Relaxed structures from a DFT study of interstitial Cu at the Σ13 (510)[001] symmetric tilt grain boundary in diamond-cubic Si

They can include metastable forms and reference structures, such as a clean host or a free molecule. Learned potentials proposed many of the starting structures, and made any amorphous part.

A periodic cell (CuSi216), relaxed in r2SCAN:
217
Lattice="16.3327 0 0 0 16.3327 0 0 0 16.3327" pbc="T T T"
Si 9.556 1.329 1.324
Si 6.796 4.087 1.345
Si 4.035 6.844 1.323
Si 4.071 1.362 1.356
Si 14.962 1.364 1.359
Si 1.349 4.086 1.359
Si 12.243 4.086 1.359
Si 9.521 6.811 1.356
Si 14.962 6.808 1.359
Si 1.346 9.536 1.357
Si 6.795 9.532 1.359
Si 12.241 9.531 1.359
Si 4.073 12.253 1.359
Si 9.518 12.252 1.359
Si 14.962 12.253 1.359
Si 1.351 14.974 1.359
Si 6.796 14.973 1.359
Si 12.245 14.969 1.357
Si 5.429 -0.001 2.715
Si 16.323 0.002 2.719
Si 2.707 2.72 2.715
Si 8.194 2.689 2.684
Si 13.601 2.725 2.72
Si 16.323 5.447 2.72
Si 5.397 5.484 2.683
Si 10.884 5.453 2.714
Si 2.7 8.182 2.724
Si 8.162 8.174 2.714
Si 13.602 8.17 2.719
Si 5.435 10.892 2.72
Si 10.88 10.892 2.719
Si 16.321 10.893 2.72
Si 2.712 13.614 2.719
Si 8.157 13.613 2.72
Si 13.604 13.612 2.72
Si 10.891 16.324 2.724
Si 1.349 1.364 4.081
Si 6.796 1.35 4.082
Si 12.243 1.364 4.081
Si 4.058 4.086 4.081
Cu 6.794 4.086 4.079
Si 9.534 4.086 4.081
Si 14.962 4.086 4.081
Si 1.349 6.808 4.081
Si 6.796 6.822 4.08
Si 12.242 6.808 4.081
Si 4.073 9.532 4.08
Si 9.518 9.532 4.081
Si 14.962 9.531 4.081
Si 1.351 12.253 4.081
Si 6.796 12.252 4.081
Si 12.241 12.252 4.081
Si 4.074 14.973 4.081
Si 9.518 14.973 4.081
Si 14.962 14.975 4.081
Si 8.162 -0.001 5.447
Si 13.602 0.002 5.443
Si 10.884 2.72 5.447
Si 16.323 2.725 5.441
Si 13.601 5.447 5.441
Si 2.707 5.452 5.447
Si 5.429 8.173 5.447
Si 10.891 8.181 5.438
Si 16.323 8.17 5.443
Si 2.712 10.892 5.442
Si 8.157 10.892 5.442
Si 13.604 10.893 5.442
Si 5.435 13.613 5.442
Si 10.88 13.613 5.442
Si 16.321 13.612 5.442
Si 2.7 16.323 5.438
Si 5.398 2.689 5.479
Si 8.193 5.483 5.478
Si 4.036 1.328 6.839
Si 9.521 1.361 6.806
Si 14.962 1.364 6.803
Si 1.349 4.086 6.803
Si 6.796 4.086 6.817
Si 12.243 4.086 6.803
Si 4.071 6.811 6.805
Si 9.556 6.843 6.838
Si 14.962 6.808 6.803
Si 1.351 9.531 6.802
Si 6.796 9.532 6.803
Si 12.245 9.536 6.805
Si 4.073 12.252 6.803
Si 9.518 12.253 6.803
Si 14.962 12.252 6.803
Si 1.346 14.97 6.805
Si 6.795 14.973 6.803
Si 12.241 14.974 6.802
Si 10.882 0.001 8.166
Si 16.322 0.002 8.165
Si 2.7 2.729 8.176
Si 8.162 2.72 8.168
Si 13.602 2.724 8.165
Si 10.891 5.443 8.176
Si 16.323 5.448 8.165
Si 5.429 5.452 8.168
Si 2.71 8.172 8.166
Si 8.153 8.18 8.175
Si 13.602 8.17 8.165
Si 5.434 10.892 8.165
Si 10.88 10.893 8.165
Si 16.323 10.892 8.164
Si 2.712 13.612 8.165
Si 8.157 13.614 8.165
Si 13.601 13.613 8.164
Si 5.438 16.324 8.175
Si 1.346 1.362 9.53
Si 6.795 1.364 9.527
Si 12.241 1.365 9.525
Si 4.073 4.086 9.527
Si 9.518 4.087 9.527
Si 14.962 4.086 9.525
Si 1.351 6.808 9.525
Si 6.796 6.808 9.526
Si 12.245 6.81 9.53
Si 4.074 9.531 9.525
Si 9.52 9.535 9.53
Si 14.963 9.53 9.525
Si 1.351 12.252 9.525
Si 6.796 12.252 9.525
Si 12.24 12.253 9.525
Si 4.071 14.97 9.53
Si 9.517 14.975 9.525
Si 14.961 14.975 9.525
Si 2.712 0.003 10.888
Si 8.157 0.003 10.886
Si 13.601 0.003 10.886
Si 5.435 2.725 10.886
Si 10.88 2.725 10.886
Si 16.321 2.725 10.888
Si 2.712 5.448 10.886
Si 8.157 5.447 10.886
Si 13.603 5.447 10.888
Si 5.434 8.17 10.886
Si 10.879 8.17 10.888
Si 16.323 8.169 10.886
Si 2.713 10.892 10.886
Si 8.156 10.893 10.888
Si 13.601 10.891 10.886
Si 5.435 13.612 10.888
Si 10.879 13.614 10.886
Si 16.323 13.614 10.886
Si 4.073 1.364 12.248
Si 9.518 1.364 12.247
Si 14.962 1.364 12.247
Si 1.351 4.086 12.247
Si 6.796 4.086 12.247
Si 12.24 4.086 12.247
Si 4.073 6.808 12.247
Si 9.518 6.808 12.248
Si 14.962 6.808 12.247
Si 1.351 9.53 12.246
Si 6.796 9.53 12.247
Si 12.24 9.53 12.248
Si 4.073 12.253 12.247
Si 9.518 12.253 12.247
Si 14.962 12.252 12.247
Si 1.351 14.975 12.248
Si 6.796 14.975 12.247
Si 12.24 14.975 12.246
Si 5.434 0.003 13.608
Si 10.879 0.003 13.607
Si 16.323 0.003 13.608
Si 2.712 2.725 13.608
Si 8.157 2.725 13.608
Si 13.603 2.725 13.606
Si 5.435 5.447 13.608
Si 10.88 5.448 13.608
Si 16.321 5.447 13.606
Si 2.712 8.17 13.607
Si 8.157 8.17 13.608
Si 13.601 8.169 13.608
Si 5.435 10.893 13.606
Si 10.879 10.892 13.608
Si 16.323 10.892 13.608
Si 2.712 13.614 13.608
Si 8.156 13.612 13.606
Si 13.601 13.614 13.608
Si 1.351 1.365 14.969
Si 6.796 1.365 14.968
Si 12.245 1.362 14.964
Si 4.073 4.087 14.967
Si 9.518 4.086 14.967
Si 14.962 4.086 14.969
Si 1.346 6.81 14.964
Si 6.795 6.808 14.968
Si 12.241 6.808 14.969
Si 4.071 9.535 14.964
Si 9.517 9.53 14.969
Si 14.961 9.53 14.969
Si 1.351 12.253 14.969
Si 6.796 12.253 14.97
Si 12.24 12.252 14.969
Si 4.074 14.975 14.969
Si 9.52 14.97 14.965
Si 14.963 14.975 14.969
Si 2.71 0.001 16.328
Si 13.602 0.002 16.33
Si 5.429 2.72 16.327
Si 10.891 2.729 16.318
Si 16.323 2.724 16.329
Si 2.7 5.443 16.318
Si 13.601 5.448 16.329
Si 8.162 5.453 16.326
Si 5.438 8.181 16.319
Si 10.881 8.172 16.328
Si 16.322 8.17 16.33
Si 2.712 10.893 16.33
Si 8.157 10.892 16.33
Si 13.601 10.892 16.331
Si 5.434 13.614 16.33
Si 10.88 13.612 16.33
Si 16.323 13.614 16.33
Si 8.153 16.325 16.32

A periodic cell (CuSi216, net moment 0.4 μB), relaxed in r2SCAN:
217
Lattice="16.3327 0 0 0 16.3327 0 0 0 16.3327" pbc="T T T"
Si 13.603 0.002 -0.001
Si 16.323 2.724 -0.001
Si 13.602 5.447 -0.001
Si 16.322 8.169 -0.001
Si 2.712 10.893 -0.001
Si 8.158 10.891 -0.001
Si 13.602 10.891 0
Si 5.435 13.613 -0.001
Si 10.88 13.611 -0.001
Si 16.323 13.613 0
Si 9.555 1.329 1.326
Si 6.796 4.086 1.346
Si 4.037 6.844 1.324
Si 4.072 1.361 1.358
Si 14.963 1.364 1.361
Si 1.35 4.086 1.361
Si 12.243 4.086 1.361
Si 9.521 6.81 1.358
Si 14.963 6.808 1.361
Si 1.347 9.535 1.359
Si 6.796 9.532 1.361
Si 12.241 9.53 1.361
Si 4.074 12.252 1.361
Si 9.518 12.252 1.361
Si 14.963 12.252 1.361
Si 1.352 14.974 1.361
Si 6.797 14.973 1.361
Si 12.246 14.969 1.359
Si 5.43 -0.001 2.717
Si 16.324 0.002 2.721
Si 2.708 2.72 2.717
Si 8.193 2.689 2.686
Si 13.602 2.725 2.722
Si 16.324 5.447 2.722
Si 5.398 5.484 2.685
Si 10.884 5.452 2.717
Si 2.701 8.181 2.725
Si 8.162 8.173 2.717
Si 13.602 8.17 2.721
Si 5.435 10.891 2.722
Si 10.88 10.891 2.722
Si 16.322 10.893 2.722
Si 2.712 13.613 2.721
Si 8.157 13.613 2.722
Si 13.604 13.611 2.722
Si 10.891 16.323 2.726
Si 6.796 1.35 4.084
Si 1.35 1.364 4.083
Si 12.243 1.364 4.083
Si 4.059 4.085 4.083
Cu 6.792 4.086 4.081
Si 9.534 4.086 4.083
Si 14.963 4.086 4.083
Si 1.35 6.808 4.083
Si 6.796 6.822 4.083
Si 12.243 6.808 4.083
Si 4.074 9.532 4.082
Si 9.518 9.532 4.083
Si 14.963 9.53 4.083
Si 1.352 12.252 4.083
Si 6.796 12.252 4.083
Si 12.241 12.252 4.083
Si 4.074 14.972 4.084
Si 9.518 14.972 4.083
Si 14.963 14.974 4.083
Si 8.162 -0.002 5.449
Si 13.602 0.002 5.445
Si 10.884 2.719 5.449
Si 16.324 2.725 5.444
Si 13.602 5.446 5.444
Si 2.708 5.452 5.449
Si 5.43 8.173 5.449
Si 10.891 8.18 5.44
Si 16.323 8.169 5.445
Si 2.712 10.891 5.445
Si 8.157 10.891 5.444
Si 13.604 10.893 5.444
Si 5.435 13.613 5.444
Si 10.88 13.613 5.445
Si 16.322 13.611 5.444
Si 2.701 16.323 5.441
Si 5.398 2.688 5.481
Si 8.193 5.482 5.48
Si 4.037 1.327 6.843
Si 9.521 1.361 6.808
Si 14.963 1.364 6.805
Si 1.35 4.085 6.805
Si 6.796 4.085 6.82
Si 12.243 4.086 6.805
Si 4.071 6.81 6.808
Si 9.555 6.842 6.841
Si 14.963 6.808 6.805
Si 1.351 9.53 6.805
Si 6.797 9.531 6.805
Si 12.245 9.535 6.807
Si 4.074 12.252 6.805
Si 9.518 12.252 6.805
Si 14.963 12.252 6.806
Si 1.347 14.969 6.807
Si 6.796 14.973 6.805
Si 12.241 14.974 6.804
Si 10.882 0 8.168
Si 16.322 0.002 8.167
Si 2.701 2.728 8.179
Si 8.162 2.719 8.171
Si 13.602 2.724 8.167
Si 10.891 5.443 8.178
Si 16.323 5.447 8.167
Si 5.429 5.452 8.171
Si 2.711 8.171 8.168
Si 8.154 8.18 8.178
Si 13.603 8.169 8.167
Si 5.435 10.891 8.167
Si 10.88 10.892 8.167
Si 16.324 10.891 8.166
Si 2.713 13.612 8.167
Si 8.158 13.613 8.167
Si 13.602 13.613 8.166
Si 5.438 16.323 8.178
Si 1.347 1.362 9.533
Si 6.796 1.364 9.529
Si 12.241 1.364 9.528
Si 4.074 4.085 9.53
Si 9.518 4.086 9.529
Si 14.963 4.086 9.527
Si 1.351 6.807 9.528
Si 6.796 6.807 9.529
Si 12.246 6.81 9.533
Si 4.074 9.53 9.528
Si 9.52 9.535 9.532
Si 14.963 9.53 9.527
Si 1.352 12.251 9.527
Si 6.796 12.252 9.527
Si 12.241 12.253 9.527
Si 4.072 14.969 9.533
Si 9.518 14.974 9.528
Si 14.962 14.974 9.527
Si 2.712 0.002 10.89
Si 8.158 0.002 10.889
Si 13.602 0.003 10.889
Si 5.435 2.725 10.888
Si 10.88 2.724 10.889
Si 16.321 2.725 10.891
Si 2.712 5.447 10.889
Si 8.157 5.447 10.888
Si 13.604 5.446 10.89
Si 5.434 8.169 10.889
Si 10.88 8.169 10.89
Si 16.323 8.169 10.889
Si 2.713 10.891 10.889
Si 8.157 10.893 10.891
Si 13.602 10.891 10.888
Si 5.435 13.611 10.891
Si 10.879 13.613 10.889
Si 16.324 13.613 10.888
Si 4.074 1.364 12.25
Si 9.518 1.364 12.249
Si 14.963 1.364 12.25
Si 1.352 4.086 12.249
Si 6.796 4.086 12.249
Si 12.241 4.086 12.249
Si 4.074 6.808 12.249
Si 9.518 6.808 12.25
Si 14.963 6.808 12.249
Si 1.352 9.53 12.249
Si 6.796 9.53 12.249
Si 4.074 12.252 12.25
Si 9.519 12.252 12.249
Si 14.963 12.252 12.249
Si 6.796 14.974 12.249
Si 12.241 14.974 12.249
Si 12.241 9.53 12.25
Si 1.352 14.974 12.25
Si 5.435 0.002 13.61
Si 10.88 0.002 13.609
Si 16.323 0.003 13.61
Si 2.712 2.724 13.61
Si 8.157 2.725 13.61
Si 13.604 2.725 13.609
Si 5.435 5.447 13.611
Si 10.88 5.447 13.61
Si 16.322 5.447 13.608
Si 2.712 8.169 13.609
Si 8.157 8.17 13.61
Si 13.602 8.169 13.61
Si 5.435 10.893 13.608
Si 10.879 10.891 13.61
Si 16.324 10.891 13.61
Si 2.713 13.613 13.61
Si 8.157 13.611 13.608
Si 13.602 13.613 13.61
Si 1.352 1.364 14.971
Si 6.796 1.364 14.97
Si 12.245 1.362 14.967
Si 4.074 4.086 14.969
Si 9.518 4.085 14.969
Si 14.963 4.086 14.971
Si 1.347 6.81 14.966
Si 6.796 6.808 14.97
Si 12.241 6.807 14.971
Si 4.072 9.535 14.966
Si 9.518 9.53 14.971
Si 14.962 9.53 14.971
Si 1.352 12.253 14.971
Si 6.796 12.252 14.971
Si 12.241 12.251 14.971
Si 4.075 14.974 14.971
Si 9.521 14.969 14.967
Si 14.963 14.974 14.971
Si 2.711 0 16.33
Si 5.43 2.72 16.328
Si 10.891 2.729 16.321
Si 2.701 5.443 16.32
Si 8.162 5.452 16.328
Si 5.438 8.181 16.321
Si 10.882 8.171 16.33
Si 8.154 16.324 16.321

A periodic cell (CuSi232), relaxed in r2SCAN:
233
Lattice="10.8885 0 0 5.4442 13.8801 0 0 0 31.4618" pbc="T T T"
Si 1.733 1.212 0.43
Si 7.177 1.211 0.43
Si 4.562 3.881 0.357
Si 10.006 3.881 0.357
Si 2.795 5.221 1.154
Si 8.24 5.221 1.154
Si 9.277 11.833 1.409
Si 14.721 11.833 1.408
Si 7.58 10.112 1.725
Si 13.025 10.112 1.723
Si 5.815 2.613 1.83
Si 11.26 2.614 1.83
Si 4.228 6.94 2.027
Si 9.673 6.94 2.028
Si 8.298 13.838 2.165
Si 13.742 13.838 2.165
Si 5.704 11.197 2.735
Si 11.151 11.197 2.734
Si 7.081 4.223 2.905
Si 12.525 4.223 2.906
Si 13.947 8.588 3.25
Si 4.326 1.491 3.268
Si 9.77 1.491 3.265
Si 8.504 8.588 3.25
Si 5.64 5.901 3.711
Si 11.086 5.903 3.713
Si 6.972 12.852 3.827
Si 12.416 12.854 3.83
Si 3.036 3.141 4.402
Si 8.48 3.142 4.401
Si 4.431 10.1 4.394
Si 9.881 10.099 4.391
Si 7.057 7.492 4.779
Si 12.505 7.494 4.784
Si 0.209 0.516 4.949
Si 5.654 0.519 4.954
Si 4.353 4.817 5.381
Si 9.796 4.819 5.379
Si 8.432 11.732 5.353
Si 13.868 11.731 5.361
Si 1.619 2.106 5.981
Si 7.064 2.111 5.984
Si 5.77 9.053 5.982
Si 11.214 9.051 5.985
Si 2.963 6.413 6.42
Si 8.401 6.412 6.416
Si 9.761 13.298 6.518
Si 15.205 13.297 6.513
Si 5.702 3.761 6.987
Si 11.145 3.755 6.979
Si 7.111 10.683 7.007
Si 12.532 10.695 7.017
Si 4.369 7.974 7.53
Si 9.803 7.972 7.526
Si 2.983 1.024 7.579
Si 8.425 1.019 7.577
Si 7.039 5.367 8.04
Si 12.488 5.353 8.032
Si 5.723 12.261 8.101
Si 11.126 12.25 8.134
Si 4.343 2.673 8.585
Si 9.784 2.67 8.578
Si 8.489 9.61 8.576
Si 13.93 9.611 8.563
Si 5.698 6.934 9.191
Si 11.117 6.891 9.168
Si 7.08 13.85 9.182
Si 12.51 13.846 9.173
Si 2.929 4.269 9.614
Si 8.365 4.257 9.609
Si 15.242 11.199 9.739
Si 9.775 11.176 9.77
Si 12.558 8.535 10.127
Si 5.749 1.631 10.168
Si 11.201 1.643 10.16
Si 7.145 8.559 10.164
Si 4.26 5.815 10.727
Si 9.689 5.796 10.729
Si 8.367 12.757 10.849
Si 13.822 12.769 10.834
Si 1.607 3.287 11.298
Si 7.041 3.281 11.295
Si 5.796 10.094 11.324
Si 11.22 10.069 11.298
Cu 14.135 9.882 11.53
Si 4.369 0.537 11.675
Si 9.811 0.562 11.663
Si 2.962 7.448 11.846
Si 8.43 7.468 11.818
Si 5.572 4.816 12.398
Si 11.017 4.819 12.398
Si 6.963 11.737 12.544
Si 12.461 11.679 12.514
Si 3.095 2.155 12.738
Si 8.53 2.163 12.738
Si 10.297 8.559 12.841
Si 4.881 8.549 12.882
Si 6.579 6.805 13.154
Si 11.975 6.832 13.166
Si 5.515 13.442 13.415
Si 10.958 13.408 13.43
Si 4.451 3.564 14.136
Si 9.893 3.57 14.136
Si 1.827 0.908 14.218
Si 7.273 0.889 14.204
Si 8.017 11.22 14.641
Si 13.478 11.208 14.648
Si 4.364 9.605 14.899
Si 9.79 9.61 14.867
Si 9.027 13.337 14.938
Si 14.481 13.329 14.93
Si 6.346 2.652 15.431
Si 11.787 2.67 15.437
Si 7.112 6.377 15.378
Si 12.552 6.382 15.376
Si 2.681 4.269 15.668
Si 8.124 4.262 15.672
Si 3.418 7.84 16.102
Si 8.864 7.844 16.093
Si 6.26 10.518 16.183
Si 11.691 10.516 16.166
Si 5.184 6.5 16.893
Si 10.627 6.503 16.893
Si 15.041 13.771 17.144
Si 9.594 13.77 17.15
Si 5.847 1.608 17.462
Si 11.293 1.612 17.462
Si 7.617 9.109 17.574
Si 13.052 9.115 17.569
Si 3.75 4.779 17.763
Si 9.195 4.779 17.765
Si 5.128 11.769 17.908
Si 10.571 11.765 17.904
Si 2.279 0.527 18.476
Si 7.725 0.524 18.473
Si 6.345 7.5 18.643
Si 11.787 7.502 18.643
Si 4.922 3.133 18.986
Si 10.367 3.133 18.989
Si 9.103 10.232 19.01
Si 14.545 10.233 19.006
Si 2.338 5.821 19.449
Si 7.783 5.82 19.45
Si 11.899 12.749 19.567
Si 6.455 12.752 19.571
Si 3.55 1.624 20.136
Si 8.994 1.623 20.134
Si 4.946 8.582 20.137
Si 10.391 8.581 20.141
Si 6.363 4.229 20.52
Si 11.809 4.23 20.52
Si 7.772 11.205 20.692
Si 13.217 11.205 20.691
Si 3.63 6.904 21.115
Si 9.074 6.903 21.116
Si 10.448 13.87 21.1
Si 15.891 13.872 21.102
Si 2.21 2.672 21.724
Si 7.653 2.67 21.723
Si 6.362 9.612 21.72
Si 11.808 9.612 21.721
Si 5.018 5.31 22.157
Si 10.463 5.309 22.158
Si 9.109 12.308 22.256
Si 14.553 12.308 22.256
Si 7.723 7.961 22.718
Si 13.168 7.961 22.719
Si 0.888 1.034 22.762
Si 6.331 1.032 22.761
Si 3.609 3.751 23.271
Si 9.053 3.75 23.27
Si 5 10.702 23.313
Si 10.445 10.703 23.313
Si 6.386 6.356 23.775
Si 11.831 6.356 23.775
Si 7.741 13.354 23.873
Si 13.185 13.353 23.874
Si 4.932 2.113 24.308
Si 10.376 2.113 24.308
Si 3.641 9.051 24.312
Si 9.085 9.051 24.311
Si 2.281 4.793 24.931
Si 7.726 4.793 24.93
Si 6.352 11.759 24.915
Si 11.796 11.759 24.915
Si 5.052 7.459 25.341
Si 10.496 7.459 25.341
Si 3.643 0.554 25.511
Si 9.087 0.554 25.511
Si 6.273 3.16 25.896
Si 11.717 3.161 25.896
Si 7.668 10.082 25.893
Si 13.112 10.081 25.893
Si 3.733 5.915 26.463
Si 9.177 5.915 26.463
Si 5.061 12.843 26.581
Si 10.505 12.843 26.581
Si 2.2 1.649 27.042
Si 7.645 1.649 27.043
Si 6.379 8.431 27.026
Si 11.823 8.431 27.026
Si 9.068 11.163 27.387
Si 14.512 11.163 27.387
Si 5.003 4.259 27.556
Si 10.447 4.259 27.556
Si 7.852 6.898 28.128
Si 13.296 6.899 28.128
Si 1.032 0.001 28.265
Si 6.476 0.001 28.265
Si 4.889 9.553 28.462
Si 10.333 9.553 28.462
Si 3.126 3.172 28.567
Si 8.571 3.172 28.567
Si 6.875 4.893 28.884
Si 12.319 4.893 28.884
Si 7.909 12.161 29.139
Si 13.353 12.161 29.138
Si 3.528 8.152 29.862
Si 8.972 8.152 29.863
Si 6.142 10.821 29.935
Si 11.587 10.821 29.935
Si 5.408 0.514 30.358
Si 10.852 0.514 30.358
Si 3.632 2.122 30.592
Si 9.076 2.122 30.592
Si 9.834 12.283 30.657
Si 15.278 12.283 30.657
Si 6.315 5.342 31.097
Si 11.759 5.342 31.097
Si 7.072 9.062 31.162
Si 12.517 9.062 31.161
Si 5.296 7.453 31.396
Si 10.741 7.454 31.396

A periodic cell (CuSi232), relaxed in r2SCAN:
233
Lattice="10.8885 0 0 5.4442 13.8801 0 0 0 31.4618" pbc="T T T"
Si 5.041 6.421 0.22
Si 10.484 6.42 0.221
Si 5.797 10.14 0.287
Si 11.241 10.14 0.287
Si 4.022 8.532 0.52
Si 9.466 8.532 0.52
Si 3.287 4.96 0.941
Si 8.731 4.96 0.942
Si 5.902 2.291 1.016
Si 11.346 2.291 1.016
Si 6.965 6.3 1.739
Si 12.409 6.299 1.738
Si 7.998 12.913 1.995
Si 13.443 12.913 1.995
Si 6.303 11.192 2.312
Si 11.746 11.192 2.312
Si 4.54 3.693 2.416
Si 9.984 3.693 2.417
Si 8.398 8.02 2.613
Si 13.841 8.019 2.612
Si 1.577 1.039 2.752
Si 7.022 1.038 2.752
Si 9.87 12.279 3.323
Si 15.315 12.279 3.323
Si 5.806 5.303 3.49
Si 11.251 5.303 3.49
Si 7.228 9.669 3.836
Si 12.672 9.668 3.835
Si 3.05 2.572 3.853
Si 8.494 2.571 3.854
Si 4.366 6.981 4.296
Si 9.813 6.983 4.296
Si 0.251 0.055 4.416
Si 5.695 0.055 4.417
Si 1.761 4.222 4.986
Si 7.205 4.223 4.986
Si 8.599 11.181 4.983
Si 14.042 11.181 4.982
Si 5.781 8.574 5.365
Si 11.229 8.574 5.367
Si 4.377 1.601 5.538
Si 9.821 1.599 5.54
Si 7.148 12.816 5.949
Si 12.591 12.814 5.95
Si 3.077 5.9 5.965
Si 8.523 5.901 5.962
Si 5.786 3.196 6.567
Si 11.231 3.192 6.567
Si 4.494 10.134 6.569
Si 9.94 10.133 6.571
Si 7.127 7.493 6.999
Si 12.575 7.495 7.004
Si 3.04 0.502 7.104
Si 8.485 0.498 7.106
Si 4.426 4.844 7.57
Si 9.873 4.844 7.566
Si 5.817 11.772 7.607
Si 11.262 11.772 7.611
Si 8.532 9.052 8.108
Si 13.981 9.055 8.114
Si 1.705 2.108 8.165
Si 7.152 2.108 8.16
Si 5.766 6.45 8.621
Si 11.21 6.448 8.622
Si 9.854 13.336 8.719
Si 15.3 13.332 8.723
Si 3.063 3.762 9.171
Si 8.51 3.76 9.163
Si 7.216 10.691 9.151
Si 12.661 10.69 9.158
Si 11.242 1.049 9.767
Si 5.797 1.054 9.758
Si 4.434 8.02 9.767
Si 9.855 8 9.761
Si 7.098 5.352 10.193
Si 12.545 5.363 10.201
Si 8.502 12.258 10.35
Si 13.956 12.247 10.362
Si 4.484 2.728 10.747
Si 9.933 2.736 10.741
Si 5.882 9.641 10.741
Si 11.302 9.63 10.722
Si 3.002 6.903 11.31
Si 8.42 6.892 11.316
Si 7.095 13.848 11.431
Si 12.551 13.86 11.413
Si 5.769 4.382 11.876
Si 11.218 4.384 11.882
Si 4.527 11.164 11.892
Si 9.95 11.153 11.884
Si 3.09 1.642 12.242
Si 8.534 1.658 12.236
Si 7.147 8.553 12.405
Si 12.567 8.553 12.409
Si 4.299 5.907 12.988
Si 9.739 5.908 12.985
Si 5.686 12.81 13.118
Si 11.124 12.834 13.087
Si 1.824 3.256 13.315
Si 7.265 3.263 13.314
Si 9.026 9.644 13.422
Si 14.523 9.643 13.437
Cu 12.232 10.693 13.542
Si 5.307 7.892 13.749
Si 10.715 7.929 13.746
Si 4.235 0.655 14.014
Si 9.696 0.653 13.98
Si 3.178 4.652 14.721
Si 8.622 4.654 14.723
Si 6.015 1.989 14.787
Si 11.456 1.99 14.789
Si 6.743 12.292 15.212
Si 12.173 12.308 15.289
Si 8.51 10.681 15.447
Si 2.312 0.526 15.521
Si 7.782 0.545 15.497
Si 13.981 10.677 15.482
Si 5.076 3.74 16.022
Si 10.519 3.742 16.021
Si 5.844 7.454 15.965
Si 11.281 7.456 15.952
Si 6.855 5.342 16.261
Si 12.297 5.345 16.254
Si 7.594 8.918 16.675
Si 13.035 8.909 16.676
Si 5.002 11.599 16.767
Si 10.397 11.569 16.77
Si 3.916 7.577 17.477
Si 9.36 7.579 17.473
Si 2.877 0.966 17.734
Si 8.323 0.966 17.725
Si 4.573 2.686 18.046
Si 10.019 2.688 18.045
Si 6.351 10.184 18.159
Si 11.788 10.18 18.154
Si 2.478 5.858 18.348
Si 7.926 5.859 18.35
Si 9.294 12.842 18.498
Si 14.747 12.843 18.488
Si 1.005 1.603 19.06
Si 6.451 1.601 19.055
Si 5.075 8.578 19.228
Si 10.518 8.573 19.229
Si 3.65 4.211 19.571
Si 9.095 4.211 19.572
Si 7.831 11.306 19.6
Si 13.275 11.308 19.588
Si 6.511 6.897 20.035
Si 11.955 6.894 20.036
Si 10.628 13.828 20.154
Si 16.07 13.828 20.154
Si 2.278 2.701 20.72
Si 7.722 2.699 20.717
Si 9.123 9.656 20.727
Si 14.563 9.658 20.723
Si 5.091 5.306 21.104
Si 10.536 5.304 21.106
Si 6.498 12.282 21.278
Si 11.946 12.281 21.274
Si 3.731 1.068 21.686
Si 9.174 1.068 21.686
Si 7.803 7.979 21.702
Si 13.247 7.98 21.701
Si 6.382 3.747 22.306
Si 11.827 3.747 22.309
Si 5.09 10.688 22.306
Si 10.538 10.688 22.306
Si 3.746 6.386 22.743
Si 9.19 6.385 22.744
Si 7.835 13.385 22.841
Si 13.28 13.384 22.84
Si 5.059 2.11 23.346
Si 10.503 2.11 23.347
Si 6.451 9.038 23.303
Si 11.897 9.037 23.304
Si 2.337 4.828 23.856
Si 7.781 4.827 23.855
Si 9.172 11.779 23.897
Si 14.616 11.779 23.899
Si 5.114 7.433 24.36
Si 10.559 7.433 24.361
Si 6.467 0.55 24.458
Si 1.023 0.55 24.459
Si 3.66 3.19 24.893
Si 9.104 3.19 24.893
Si 7.812 10.129 24.897
Si 13.257 10.128 24.898
Si 6.453 5.87 25.516
Si 11.897 5.87 25.517
Si 5.079 12.836 25.5
Si 10.523 12.836 25.5
Si 3.78 8.536 25.927
Si 9.223 8.536 25.926
Si 2.37 1.631 26.096
Si 7.814 1.631 26.096
Si 5 4.238 26.482
Si 10.444 4.238 26.482
Si 6.395 11.159 26.478
Si 11.838 11.158 26.479
Si 7.904 6.992 27.048
Si 13.348 6.992 27.049
Si 3.787 0.04 27.166
Si 9.232 0.04 27.166
Si 6.371 2.726 27.628
Si 11.815 2.726 27.628
Si 5.106 9.508 27.612
Si 10.549 9.508 27.612
Si 7.793 12.24 27.973
Si 13.238 12.24 27.973
Si 3.729 5.336 28.142
Si 9.173 5.336 28.141
Si 6.578 7.976 28.713
Si 12.022 7.976 28.713
Si 5.201 1.079 28.851
Si 10.645 1.079 28.851
Si 9.059 10.631 29.048
Si 14.503 10.631 29.048
Si 1.852 4.249 29.152
Si 7.297 4.249 29.152
Si 5.601 5.97 29.47
Si 11.045 5.971 29.47
Si 6.634 13.239 29.724
Si 12.078 13.239 29.724
Si 7.697 9.23 30.449
Si 13.141 9.23 30.449
Si 4.867 11.899 30.522
Si 10.312 11.899 30.522
Si 4.133 1.592 30.944
Si 9.577 1.592 30.944
Si 2.357 3.199 31.178
Si 7.802 3.199 31.178
Si 8.559 13.361 31.243
Si 14.003 13.361 31.243
